Relaxed structures: P4/ncc Sr3SiO5(110) on Cmc21 Si2N2O(110)

1 cell of Sr3SiO5(110) on 4 of Si2N2O(110), with [1-10] along [001]; the film is strained by −0.7% and −3.3% in the plane and +1.8% along its normal. The learned potential PET-MAD placed the film on the substrate, for up to three pairs of terminations. DFT then relaxed up to 6 Å on each side of the interface, with the rest of the substrate held and the rest of the film rigid, and the same atoms of each slab alone.

The interface (64 N, 112 O, 80 Si and 48 Sr atoms), relaxed in r2SCAN+rVV10:
304
Lattice="9.6977 0 0 0 10.4348 0 0 0 53.76" pbc="T T F"
N 0.728 2.259 7.235
N 5.576 2.259 7.235
N 0.728 7.476 7.235
N 5.576 7.476 7.235
Si 2.231 2.621 7.651
Si 7.08 2.621 7.651
Si 2.231 7.838 7.651
Si 7.08 7.838 7.651
O 2.815 4.103 7.761
O 7.663 4.103 7.761
O 2.815 9.321 7.761
O 7.663 9.321 7.761
N 3.181 1.462 8.393
N 8.029 1.462 8.393
N 3.181 6.679 8.393
N 8.029 6.679 8.393
Si 0.028 1.683 8.635
Si 4.876 1.683 8.635
Si 0.028 6.901 8.635
Si 4.876 6.901 8.635
Si 2.426 0.007 8.914
Si 7.275 0.007 8.914
Si 2.426 5.224 8.914
Si 7.275 5.224 8.914
N 0.745 0.19 9.203
N 5.594 0.19 9.203
N 0.745 5.407 9.203
N 5.594 5.407 9.203
O 0.22 2.77 9.869
O 5.069 2.77 9.869
O 0.22 7.987 9.869
O 5.069 7.987 9.869
Si 4.846 4.314 10.32
Si 9.695 4.314 10.32
Si 4.846 9.531 10.32
Si 9.695 9.531 10.32
N 3.168 4.71 10.379
N 8.017 4.71 10.379
N 3.168 9.927 10.379
N 8.017 9.927 10.379
N 0.747 4.506 11.859
N 5.596 4.506 11.859
Si 2.42 4.879 11.922
Si 7.269 4.879 11.922
N 0.747 9.723 11.859
N 5.596 9.723 11.859
Si 2.42 10.097 11.922
Si 7.269 10.097 11.922
O 2.679 1.174 12.453
O 7.528 1.174 12.453
O 2.679 6.391 12.453
O 7.528 6.391 12.453
N 3.174 3.775 13.013
N 8.023 3.775 13.013
N 3.174 8.992 13.013
N 8.023 8.992 13.013
Si 4.848 4.005 13.329
Si 9.697 4.005 13.329
Si 4.848 9.223 13.329
Si 9.697 9.223 13.329
Si 2.423 2.328 13.567
Si 7.272 2.328 13.567
Si 2.423 7.545 13.567
Si 7.272 7.545 13.567
N 0.749 2.558 13.883
N 5.598 2.558 13.883
N 0.749 7.776 13.883
N 5.598 7.776 13.883
O 0.255 5.16 14.444
O 5.104 5.16 14.444
O 0.255 10.377 14.444
O 5.104 10.377 14.444
Si 4.848 1.455 14.979
Si 9.697 1.455 14.979
N 3.174 1.84 15.044
N 8.023 1.84 15.044
Si 4.848 6.672 14.979
Si 9.697 6.672 14.979
N 3.174 7.058 15.044
N 8.023 7.058 15.044
N 0.749 1.605 16.521
N 5.598 1.605 16.521
N 0.749 6.823 16.521
N 5.598 6.823 16.521
Si 2.423 1.991 16.586
Si 7.272 1.991 16.586
Si 2.423 7.208 16.586
Si 7.272 7.208 16.586
O 2.679 3.503 17.121
O 7.528 3.503 17.121
O 2.679 8.721 17.121
O 7.528 8.721 17.121
N 3.174 0.887 17.682
N 8.023 0.887 17.682
N 3.174 6.105 17.682
N 8.023 6.105 17.682
Si 4.848 1.118 17.998
Si 9.697 1.118 17.998
Si 4.848 6.335 17.998
Si 9.697 6.335 17.998
Si 2.423 4.658 18.235
Si 7.272 4.658 18.235
Si 2.423 9.875 18.235
Si 7.272 9.875 18.235
N 0.749 4.888 18.552
N 5.598 4.888 18.552
N 0.749 10.106 18.552
N 5.598 10.106 18.552
O 0.255 2.272 19.112
O 5.104 2.272 19.112
O 0.255 7.489 19.112
O 5.104 7.489 19.112
Si 4.84 3.785 19.643
Si 9.696 3.779 19.648
Si 4.841 9.004 19.638
Si 9.695 9 19.649
N 8.018 4.128 19.696
N 3.169 4.175 19.72
N 3.17 9.387 19.713
N 8.021 9.382 19.704
N 0.742 3.944 21.196
N 5.588 3.953 21.194
Si 7.279 4.348 21.231
N 0.743 9.159 21.194
N 5.593 9.197 21.177
Si 2.407 9.595 21.248
Si 7.28 9.589 21.242
Si 2.408 4.368 21.26
O 7.453 5.924 21.558
O 2.597 0.716 21.687
O 7.49 0.698 21.685
O 2.619 5.919 21.728
N 3.168 3.285 22.394
N 8.011 3.292 22.395
N 3.17 8.511 22.378
N 8.017 8.489 22.351
Si 4.853 3.428 22.645
Si 4.859 8.671 22.629
Si 0.005 3.47 22.691
Si 9.69 8.695 22.681
Si 7.349 6.956 22.828
Si 2.397 1.782 22.939
Si 7.348 1.755 22.937
Si 2.394 7.029 22.939
N 5.625 7.204 23.113
N 5.627 2.002 23.198
N 0.743 2.042 23.297
N 0.751 7.285 23.312
O 0.396 4.579 23.829
O 5.23 4.584 23.837
Si 4.619 6.08 23.8
O 0.328 9.814 23.825
O 5.244 9.782 23.804
Si 4.647 0.831 23.876
N 8.029 6.338 24.184
N 3.153 1.194 24.315
N 3.16 6.466 24.338
Si 9.651 0.909 24.383
N 8.007 1.23 24.352
Si 9.665 6.105 24.368
O 0.465 0.914 25.914
Sr 7.113 5.043 25.934
O 0.467 6.131 25.89
Sr 1.255 8.529 26.031
Sr 1.25 3.393 26.185
Sr 7.837 0.542 26.783
O 8.651 3.862 27.2
O 7.298 6.945 27.411
O 3.021 9.287 27.412
O 2.979 2.204 27.463
O 9.057 8.993 27.636
O 6.608 2.321 27.974
Si 7.73 8.264 28.301
Si 7.981 3.05 28.465
Sr 9.653 5.885 28.527
O 6.649 9.496 28.473
Sr 1.253 0.413 28.642
Sr 4.718 0.67 28.594
O 1.688 4.21 28.599
Si 2.909 3.149 28.777
Si 3.058 8.376 28.759
O 9.014 1.857 28.88
Sr 5.874 5.683 28.966
O 4.261 7.338 28.978
O 1.643 7.589 28.956
O 4.264 3.941 29.17
O 7.754 4.097 29.705
O 8.042 7.629 29.798
O 2.58 2.117 30.006
O 3.201 9.495 29.953
Sr 7.795 0.395 30.496
Sr 2.883 5.734 30.455
O 5.406 0.765 31.047
O 0.496 0.205 31.096
Sr 0.475 3.041 31.052
O 0.493 5.551 31.129
Sr 5.305 8.437 31.106
O 5.472 5.931 31.247
Sr 0.528 8.218 31.18
Sr 5.381 3.194 31.269
Sr 7.855 5.754 31.75
Sr 2.919 0.531 31.793
O 8.036 2.163 32.336
O 3.187 4.08 32.334
O 2.717 7.379 32.335
O 7.568 9.3 32.337
O 1.674 2.146 33.374
O 6.521 4.096 33.371
O 9.077 7.361 33.373
O 4.228 9.316 33.372
Sr 6.016 0.512 33.626
Sr 9.585 0.513 33.625
Si 2.953 3.115 33.625
Si 7.8 3.128 33.626
Sr 1.167 5.731 33.626
Sr 4.737 5.729 33.626
Si 2.951 8.345 33.625
Si 7.801 8.332 33.627
O 4.231 2.146 33.879
O 9.078 4.098 33.881
O 6.52 7.366 33.879
O 1.671 9.312 33.881
O 7.565 2.161 34.915
O 2.718 4.083 34.913
O 3.187 7.378 34.915
O 8.037 9.3 34.915
Sr 2.952 0.513 35.47
Sr 7.8 5.731 35.469
O 5.376 0.25 36.112
O 0.528 0.776 36.112
Sr 5.375 3.044 36.112
Sr 0.529 3.199 36.11
O 5.377 5.466 36.111
O 0.527 5.993 36.111
Sr 5.375 8.262 36.111
Sr 0.528 8.416 36.113
Sr 7.8 0.513 36.752
Sr 2.952 5.73 36.752
O 3.187 2.163 37.307
O 8.036 4.08 37.305
O 7.566 7.379 37.306
O 2.719 9.3 37.308
O 6.523 2.146 38.345
O 1.672 4.096 38.342
O 4.228 7.361 38.344
O 9.077 9.316 38.343
Sr 1.167 0.512 38.597
Sr 4.736 0.513 38.596
Si 2.951 3.128 38.597
Si 7.802 3.115 38.596
Sr 6.016 5.731 38.596
Sr 9.586 5.729 38.597
Si 2.952 8.332 38.597
Si 7.8 8.345 38.596
O 9.08 2.146 38.85
O 4.229 4.098 38.852
O 1.671 7.366 38.85
O 6.52 9.312 38.852
O 2.716 2.161 39.886
O 7.567 4.083 39.884
O 8.036 7.378 39.886
O 3.188 9.3 39.886
Sr 7.801 0.513 40.441
Sr 2.951 5.731 40.44
Sr 5.35 3.226 41.028
O 0.591 5.57 41.012
Sr 0.535 8.26 41.001
O 0.543 0.252 41.09
O 5.324 0.799 41.116
Sr 0.505 3.058 41.138
O 5.342 5.904 41.068
Sr 5.382 8.397 41.156
Sr 2.919 0.509 41.735
Sr 7.784 5.733 41.746
O 8.064 2.023 42.247
O 7.524 9.378 42.215
O 3.055 4.06 42.37
O 2.843 7.369 42.458
O 9.12 7.505 43.111
O 6.475 3.86 43.272
O 9.099 4.188 43.26
Sr 1.06 5.798 43.421
Si 7.774 8.323 43.449
Sr 6.079 0.657 43.506
O 1.693 2.007 43.465
Si 7.922 3.123 43.459
O 6.498 7.322 43.526
O 4.315 9.393 43.461
Sr 9.52 0.399 43.562
Sr 4.85 5.622 43.588
Si 2.806 3.169 43.719
Si 3.032 8.399 43.705
O 1.787 9.417 43.891
O 4.15 2.334 44.144
O 7.912 2.218 44.807
O 7.796 9.269 44.767
O 2.407 4.226 44.904
O 3.327 7.529 45.075
Sr 2.992 0.567 45.369
Sr 5.711 8.525 45.712
Sr 5.868 2.9 45.886
O 5.139 0.381 46.06
O 5.2 5.194 46.169
Sr 3.139 5.675 46.562

The strained slab of P4/ncc Sr3SiO5(110) alone (80 O, 16 Si and 48 Sr atoms), relaxed in r2SCAN+rVV10:
144
Lattice="9.6977 0 0 0 10.4348 0 0 0 34.56" pbc="T T F"
Sr 7.974 5.79 6.824
O 0.343 6.284 7.187
O 0.282 0.616 7.283
Sr 1.02 8.564 7.536
Sr 0.852 2.902 7.709
Sr 7.863 0.438 8.07
O 8.199 3.955 8.309
O 7.294 7.24 8.483
O 2.943 2.169 8.632
O 3.056 9.263 8.602
O 9.025 9.127 9.295
O 6.632 2.055 9.464
Si 7.885 3.061 9.662
Si 7.67 8.291 9.685
Sr 0 5.837 9.788
Sr 1.252 0.359 9.923
Sr 4.671 0.633 9.868
O 9.161 2.045 9.882
Si 2.931 3.127 9.944
O 1.646 4.123 9.87
Si 3.082 8.343 9.941
O 6.556 9.454 9.926
Sr 5.923 5.667 9.983
O 4.269 7.287 10.134
O 1.641 7.587 10.112
O 4.274 3.958 10.264
O 7.718 4.072 10.927
O 7.905 7.387 11.025
O 2.693 2.081 11.189
O 3.202 9.433 11.167
Sr 2.94 5.729 11.635
Sr 7.774 0.517 11.668
Sr 0.547 3.059 12.234
O 0.484 0.239 12.279
O 5.393 0.761 12.301
O 0.503 5.561 12.307
Sr 5.353 8.403 12.268
Sr 5.375 3.21 12.399
O 5.45 5.873 12.37
Sr 0.511 8.219 12.363
Sr 7.824 5.716 12.929
Sr 2.953 0.512 13.003
O 8.038 2.162 13.504
O 3.188 4.079 13.502
O 2.718 7.378 13.503
O 7.57 9.3 13.505
O 1.676 2.145 14.541
O 6.522 4.095 14.538
O 9.079 7.36 14.54
O 4.23 9.315 14.54
Sr 6.018 0.511 14.793
Sr 9.587 0.512 14.793
Si 2.955 3.114 14.792
Si 7.801 3.128 14.794
Sr 1.169 5.73 14.793
Sr 4.739 5.729 14.794
Si 2.953 8.345 14.793
Si 7.802 8.332 14.794
O 4.233 2.145 15.046
O 9.08 4.097 15.048
O 6.522 7.365 15.047
O 1.673 9.312 15.048
O 7.567 2.16 16.083
O 2.72 4.082 16.08
O 3.188 7.377 16.082
O 8.038 9.299 16.083
Sr 2.954 0.512 16.637
Sr 7.802 5.73 16.637
O 5.378 0.249 17.279
O 0.53 0.775 17.28
Sr 5.377 3.043 17.279
Sr 0.531 3.198 17.277
O 5.378 5.466 17.279
O 0.529 5.992 17.279
Sr 5.376 8.261 17.279
Sr 0.53 8.415 17.28
Sr 7.802 0.512 17.92
Sr 2.954 5.729 17.92
O 3.189 2.162 18.474
O 8.037 4.079 18.473
O 7.567 7.378 18.474
O 2.721 9.3 18.476
O 6.525 2.145 19.512
O 1.674 4.095 19.509
O 4.23 7.36 19.511
O 9.079 9.315 19.511
Sr 1.169 0.511 19.764
Sr 4.738 0.512 19.764
Si 2.953 3.128 19.765
Si 7.804 3.114 19.763
Sr 6.017 5.73 19.764
Sr 9.588 5.729 19.765
Si 2.954 8.332 19.765
Si 7.801 8.345 19.764
O 9.082 2.145 20.017
O 4.231 4.097 20.019
O 1.673 7.365 20.018
O 6.522 9.312 20.019
O 2.718 2.16 21.054
O 7.569 4.082 21.051
O 8.037 7.377 21.053
O 3.189 9.299 21.054
Sr 7.803 0.512 21.608
Sr 2.953 5.73 21.608
Sr 5.351 3.225 22.195
O 0.593 5.569 22.179
O 5.344 5.903 22.236
Sr 0.537 8.26 22.169
O 0.545 0.252 22.258
O 5.326 0.798 22.284
Sr 0.507 3.058 22.305
Sr 5.384 8.396 22.323
Sr 2.921 0.508 22.902
Sr 7.786 5.732 22.914
O 8.065 2.022 23.415
O 7.526 9.377 23.383
O 3.057 4.059 23.538
O 2.845 7.368 23.625
O 9.122 7.504 24.279
O 6.476 3.859 24.439
O 9.101 4.187 24.428
O 1.695 2.006 24.632
Si 7.924 3.122 24.627
Sr 1.062 5.798 24.588
Si 7.776 8.322 24.617
O 4.317 9.393 24.628
Sr 9.521 0.399 24.729
Sr 6.081 0.656 24.674
O 6.5 7.321 24.694
Sr 4.852 5.621 24.755
Si 2.808 3.168 24.887
Si 3.034 8.398 24.873
O 1.788 9.416 25.059
O 4.152 2.333 25.312
O 7.797 9.268 25.934
O 7.913 2.217 25.974
O 2.409 4.225 26.072
O 3.329 7.529 26.243
Sr 2.994 0.566 26.536
Sr 5.713 8.524 26.88
Sr 5.87 2.899 27.053
O 5.141 0.38 27.228
O 5.202 5.193 27.337
Sr 3.141 5.674 27.729

The interface (64 N, 112 O, 80 Si and 48 Sr atoms), relaxed in r2SCAN+rVV10:
304
Lattice="9.6977 0 0 0 10.4348 0 0 0 51.84" pbc="T T F"
N 0.728 2.259 6.696
N 5.576 2.259 6.696
N 0.728 7.476 6.696
N 5.576 7.476 6.696
Si 2.231 2.621 7.113
Si 7.08 2.621 7.113
Si 2.231 7.838 7.113
Si 7.08 7.838 7.113
O 2.815 4.103 7.223
O 7.663 4.103 7.223
O 2.815 9.321 7.223
O 7.663 9.321 7.223
N 3.181 1.462 7.855
N 8.029 1.462 7.855
N 3.181 6.679 7.855
N 8.029 6.679 7.855
Si 0.028 1.683 8.096
Si 4.876 1.683 8.096
Si 0.028 6.901 8.096
Si 4.876 6.901 8.096
Si 2.426 0.007 8.376
Si 7.275 0.007 8.376
Si 2.426 5.224 8.376
Si 7.275 5.224 8.376
N 0.745 0.19 8.664
N 5.594 0.19 8.664
N 0.745 5.407 8.664
N 5.594 5.407 8.664
O 0.22 2.77 9.331
O 5.069 2.77 9.331
O 0.22 7.987 9.331
O 5.069 7.987 9.331
Si 4.846 4.314 9.781
Si 9.695 4.314 9.781
N 3.168 4.71 9.84
N 8.017 4.71 9.84
Si 4.846 9.531 9.781
Si 9.695 9.531 9.781
N 3.168 9.927 9.84
N 8.017 9.927 9.84
N 0.747 4.506 11.32
N 5.596 4.506 11.32
N 0.747 9.723 11.32
N 5.596 9.723 11.32
Si 2.42 4.879 11.383
Si 7.269 4.879 11.383
Si 2.42 10.097 11.383
Si 7.269 10.097 11.383
O 2.679 1.174 11.914
O 7.528 1.174 11.914
O 2.679 6.391 11.914
O 7.528 6.391 11.914
N 3.174 3.775 12.475
N 8.023 3.775 12.475
N 3.174 8.992 12.475
N 8.023 8.992 12.475
Si 4.848 4.005 12.791
Si 9.697 4.005 12.791
Si 4.848 9.223 12.791
Si 9.697 9.223 12.791
Si 2.423 2.328 13.028
Si 7.272 2.328 13.028
Si 2.423 7.545 13.028
Si 7.272 7.545 13.028
N 0.749 2.558 13.344
N 5.598 2.558 13.344
N 0.749 7.776 13.344
N 5.598 7.776 13.344
O 0.255 5.16 13.905
O 5.104 5.16 13.905
O 0.255 10.377 13.905
O 5.104 10.377 13.905
Si 4.848 1.455 14.44
Si 9.697 1.455 14.44
Si 4.848 6.672 14.44
Si 9.697 6.672 14.44
N 3.174 1.84 14.505
N 8.023 1.84 14.505
N 3.174 7.058 14.505
N 8.023 7.058 14.505
N 0.749 1.605 15.982
N 5.598 1.605 15.982
Si 2.423 1.991 16.047
Si 7.272 1.991 16.047
N 0.749 6.823 15.982
N 5.598 6.823 15.982
Si 2.423 7.208 16.047
Si 7.272 7.208 16.047
O 2.679 3.503 16.582
O 7.528 3.503 16.582
O 2.679 8.721 16.582
O 7.528 8.721 16.582
N 3.174 0.887 17.143
N 8.023 0.887 17.143
N 3.174 6.105 17.143
N 8.023 6.105 17.143
Si 4.848 1.118 17.459
Si 9.697 1.118 17.459
Si 4.848 6.335 17.459
Si 9.697 6.335 17.459
Si 2.423 4.658 17.697
Si 7.272 4.658 17.697
Si 2.423 9.875 17.697
Si 7.272 9.875 17.697
N 0.749 4.888 18.013
N 5.598 4.888 18.013
N 0.749 10.106 18.013
N 5.598 10.106 18.013
O 0.255 2.272 18.573
O 5.104 2.272 18.573
O 0.255 7.489 18.573
O 5.104 7.489 18.573
Si 0.001 3.778 19.11
Si 4.844 3.787 19.097
Si 4.837 9.004 19.099
Si 9.693 8.998 19.112
N 3.173 4.171 19.177
N 8.027 4.154 19.157
N 3.165 9.402 19.188
N 8.017 9.36 19.159
N 5.603 3.978 20.631
N 5.585 9.173 20.641
N 0.756 3.899 20.656
Si 7.296 4.334 20.699
Si 2.411 4.355 20.715
N 0.735 9.16 20.668
Si 2.405 9.569 20.736
Si 7.278 9.557 20.7
O 7.542 0.652 21.134
O 2.529 5.916 21.157
O 7.537 5.87 21.153
O 2.628 0.666 21.267
N 8.039 3.237 21.797
N 3.191 3.268 21.84
N 3.153 8.46 21.845
N 8.005 8.462 21.814
Si 0.002 3.447 22.139
Si 4.885 3.415 22.074
Si 4.84 8.606 22.074
Si 9.673 8.694 22.153
Si 7.396 1.724 22.378
Si 2.377 6.98 22.422
Si 7.317 6.96 22.353
Si 2.426 1.805 22.451
N 5.658 1.952 22.515
N 5.593 7.149 22.567
N 0.726 7.284 22.815
N 0.788 2.079 22.853
Si 4.748 0.8 23.251
O 5.274 4.511 23.265
O 0.279 4.617 23.26
Si 4.634 5.981 23.277
O 5.23 9.721 23.251
O 0.294 9.819 23.303
N 3.295 1.245 23.814
N 8.006 1.26 23.82
Si 9.581 6.127 23.813
N 3.149 6.322 23.753
N 7.953 6.489 23.806
Si 9.604 0.913 23.882
O 0.631 0.889 25.354
O 0.277 6.079 25.4
Sr 0.679 3.573 25.586
Sr 0.437 8.711 25.662
Sr 2.897 0.898 26.227
Sr 7.63 6.131 26.211
O 8.175 2.922 26.563
O 2.834 4.544 26.65
O 2.61 7.981 26.588
O 7.891 9.762 26.65
O 1.662 2.473 27.749
O 9 7.659 27.759
O 4.106 9.904 27.847
Sr 6.057 0.899 27.893
Sr 9.416 1.016 27.887
Si 2.924 3.514 27.882
Si 7.829 3.66 27.942
O 6.552 4.68 27.903
Sr 4.598 6.134 27.946
Sr 1.228 6.194 27.936
O 6.442 7.764 27.939
Si 7.763 8.731 27.877
Si 2.868 8.848 27.914
O 4.217 2.52 27.957
O 1.54 9.805 28.113
O 9.12 4.606 28.296
O 7.573 2.535 29.106
O 2.838 4.439 29.235
O 3.08 7.814 29.162
O 7.842 9.646 29.235
Sr 2.895 0.984 29.746
Sr 7.781 6.218 29.756
O 5.358 0.784 30.343
Sr 5.348 3.495 30.309
Sr 5.338 8.719 30.329
O 0.447 1.187 30.388
Sr 0.524 3.667 30.413
O 5.305 6.014 30.353
O 0.542 6.431 30.411
Sr 0.46 8.897 30.386
Sr 7.752 0.969 31.036
Sr 2.919 6.193 31.057
O 3.148 2.626 31.573
O 7.997 4.543 31.575
O 7.529 7.841 31.576
O 2.678 9.762 31.574
O 6.482 2.61 32.61
O 1.635 4.561 32.613
O 4.189 7.825 32.611
O 9.038 9.78 32.612
Sr 1.128 0.976 32.864
Sr 4.698 0.977 32.865
Si 2.914 3.592 32.864
Si 7.761 3.578 32.865
Sr 5.977 6.194 32.865
Sr 9.546 6.193 32.864
Si 2.912 8.796 32.864
Si 7.762 8.809 32.865
O 9.039 2.609 33.12
O 4.192 4.561 33.118
O 1.632 7.829 33.12
O 6.481 9.775 33.118
O 2.679 2.623 34.152
O 7.526 4.545 34.154
O 7.997 7.842 34.154
O 3.148 9.763 34.154
Sr 7.761 0.976 34.708
Sr 2.913 6.193 34.709
Sr 0.49 3.508 35.349
O 0.488 0.714 35.35
O 5.338 1.24 35.35
Sr 5.336 3.662 35.351
O 0.489 5.93 35.351
O 5.338 6.456 35.351
Sr 0.489 8.725 35.352
Sr 5.336 8.879 35.35
Sr 2.913 0.976 35.991
Sr 7.761 6.193 35.991
O 7.997 2.626 36.544
O 3.148 4.543 36.546
O 2.68 7.841 36.547
O 7.527 9.762 36.545
O 1.633 2.61 37.581
O 6.484 4.561 37.584
O 9.038 7.825 37.582
O 4.189 9.78 37.583
Sr 5.977 0.976 37.835
Sr 9.547 0.977 37.836
Si 2.912 3.578 37.836
Si 7.763 3.592 37.834
Sr 1.128 6.194 37.836
Sr 4.697 6.193 37.835
Si 2.913 8.809 37.836
Si 7.761 8.796 37.835
O 4.19 2.609 38.091
O 9.041 4.561 38.089
O 6.481 7.829 38.09
O 1.632 9.775 38.089
O 7.528 2.623 39.123
O 2.677 4.545 39.125
O 3.149 7.842 39.125
O 7.997 9.763 39.124
Sr 2.912 0.976 39.679
Sr 7.762 6.193 39.68
O 5.281 0.765 40.29
O 0.493 1.22 40.333
Sr 5.284 3.528 40.327
Sr 0.495 3.68 40.294
O 5.394 5.985 40.287
O 0.482 6.44 40.333
Sr 5.387 8.746 40.329
Sr 0.478 8.898 40.293
Sr 7.738 1.019 40.965
Sr 2.933 6.239 40.964
O 8.137 4.467 41.541
O 2.537 9.675 41.542
O 3.015 2.51 41.602
O 7.654 7.739 41.595
O 6.317 2.792 42.502
O 4.358 8 42.512
O 1.51 4.489 42.578
O 9.162 9.707 42.582
Sr 1.182 1.01 42.724
O 4.072 4.748 42.684
Sr 9.492 6.231 42.726
O 6.6 9.966 42.712
Si 7.754 3.519 42.824
Si 2.887 3.637 42.767
Si 2.921 8.734 42.828
Si 7.787 8.855 42.772
Sr 4.69 0.968 42.88
Sr 5.989 6.173 42.852
O 8.818 2.3 43.057
O 1.857 7.514 43.063
O 7.558 4.505 44.09
O 3.123 9.719 44.095
O 3.036 2.947 44.222
O 7.645 8.142 44.216
Sr 7.935 0.679 44.645
Sr 2.742 5.882 44.639
Sr 5.278 8.722 44.949
Sr 5.406 3.545 44.965
O 5.86 1.179 45.16
O 4.827 6.354 45.156

The strained slab of P4/ncc Sr3SiO5(110) alone (80 O, 16 Si and 48 Sr atoms), relaxed in r2SCAN+rVV10:
144
Lattice="9.6977 0 0 0 10.4348 0 0 0 33.6" pbc="T T F"
O 1.005 0.846 6.989
O 9.673 6.068 6.99
Sr 0.416 3.682 7.198
Sr 0.561 8.895 7.194
Sr 3.088 1.328 7.516
Sr 7.588 6.544 7.519
O 2.778 4.252 7.927
O 7.899 9.465 7.927
O 7.956 2.682 8.034
O 2.713 7.9 8.035
O 6.709 4.903 9.069
O 3.959 10.12 9.069
Sr 9.535 1.017 9.277
Si 7.764 3.673 9.3
Sr 1.137 6.237 9.282
Si 2.905 8.89 9.301
Sr 6.028 0.951 9.445
Si 2.933 3.557 9.382
Sr 4.642 6.17 9.444
Si 7.739 8.774 9.383
O 1.755 2.438 9.467
O 8.915 7.653 9.473
O 4.317 2.716 9.565
O 9.209 4.392 9.614
O 6.354 7.936 9.564
O 1.46 9.608 9.618
O 7.38 2.74 10.594
O 2.795 4.681 10.552
O 3.292 7.957 10.594
O 7.877 9.899 10.552
Sr 2.881 0.93 11.183
Sr 7.787 6.146 11.184
O 5.346 0.752 11.808
Sr 0.566 3.667 11.81
O 5.324 5.97 11.808
Sr 0.405 8.884 11.811
O 0.434 1.192 11.851
Sr 5.314 3.496 11.865
O 0.539 6.408 11.851
Sr 5.356 8.713 11.867
Sr 7.775 1.034 12.468
Sr 2.896 6.25 12.468
O 3.145 2.626 13.021
O 7.994 4.543 13.023
O 7.526 7.84 13.024
O 2.675 9.762 13.022
O 6.479 2.61 14.057
O 1.632 4.56 14.061
O 4.186 7.825 14.059
O 9.035 9.78 14.059
Sr 1.125 0.975 14.312
Sr 4.695 0.977 14.313
Si 2.911 3.591 14.311
Si 7.758 3.578 14.313
Sr 5.974 6.194 14.312
Sr 9.543 6.193 14.312
Si 2.909 8.796 14.312
Si 7.759 8.808 14.313
O 9.036 2.608 14.568
O 4.189 4.56 14.566
O 1.63 7.829 14.567
O 6.478 9.774 14.566
O 2.676 2.623 15.6
O 7.524 4.545 15.602
O 7.995 7.841 15.602
O 3.145 9.763 15.601
Sr 7.758 0.975 16.156
Sr 2.91 6.193 16.157
O 0.485 0.713 16.798
O 5.335 1.24 16.798
Sr 0.487 3.507 16.796
Sr 5.333 3.662 16.799
O 0.486 5.93 16.799
O 5.335 6.456 16.799
Sr 0.487 8.725 16.799
Sr 5.333 8.879 16.798
Sr 2.91 0.976 17.439
Sr 7.759 6.193 17.439
O 7.994 2.626 17.992
O 3.146 4.543 17.994
O 2.677 7.84 17.995
O 7.524 9.762 17.993
O 1.63 2.61 19.028
O 6.481 4.56 19.032
O 9.035 7.825 19.03
O 4.187 9.78 19.03
Sr 5.974 0.975 19.283
Sr 9.544 0.977 19.284
Si 2.909 3.578 19.284
Si 7.76 3.591 19.282
Sr 1.125 6.194 19.283
Sr 4.695 6.193 19.283
Si 2.91 8.808 19.284
Si 7.758 8.796 19.283
O 4.187 2.608 19.538
O 9.038 4.56 19.537
O 6.478 7.829 19.538
O 1.629 9.774 19.537
O 7.525 2.623 20.57
O 2.675 4.545 20.573
O 3.146 7.841 20.573
O 7.994 9.763 20.572
Sr 2.909 0.975 21.127
Sr 7.759 6.193 21.128
O 5.278 0.765 21.738
Sr 0.493 3.68 21.742
O 5.391 5.985 21.735
Sr 0.475 8.898 21.741
O 0.49 1.22 21.78
Sr 5.282 3.528 21.775
O 0.479 6.44 21.781
Sr 5.384 8.745 21.777
Sr 7.735 1.018 22.413
Sr 2.93 6.238 22.412
O 3.012 2.51 23.049
O 8.134 4.466 22.989
O 7.652 7.739 23.043
O 2.534 9.675 22.99
O 6.314 2.791 23.95
O 1.507 4.488 24.026
O 4.355 7.999 23.96
O 9.159 9.707 24.03
O 4.069 4.748 24.132
Sr 1.179 1.009 24.172
Si 2.884 3.637 24.214
Sr 9.489 6.23 24.173
Si 7.784 8.854 24.219
O 6.598 9.966 24.159
Sr 4.687 0.968 24.328
Si 7.751 3.519 24.271
Sr 5.986 6.173 24.3
Si 2.919 8.734 24.276
O 8.816 2.3 24.505
O 1.854 7.514 24.511
O 7.556 4.505 25.537
O 3.121 9.719 25.542
O 3.033 2.947 25.669
O 7.642 8.141 25.664
Sr 7.932 0.679 26.092
Sr 2.739 5.882 26.087
Sr 5.403 3.544 26.413
Sr 5.275 8.721 26.396
O 5.857 1.178 26.608
O 4.824 6.353 26.603
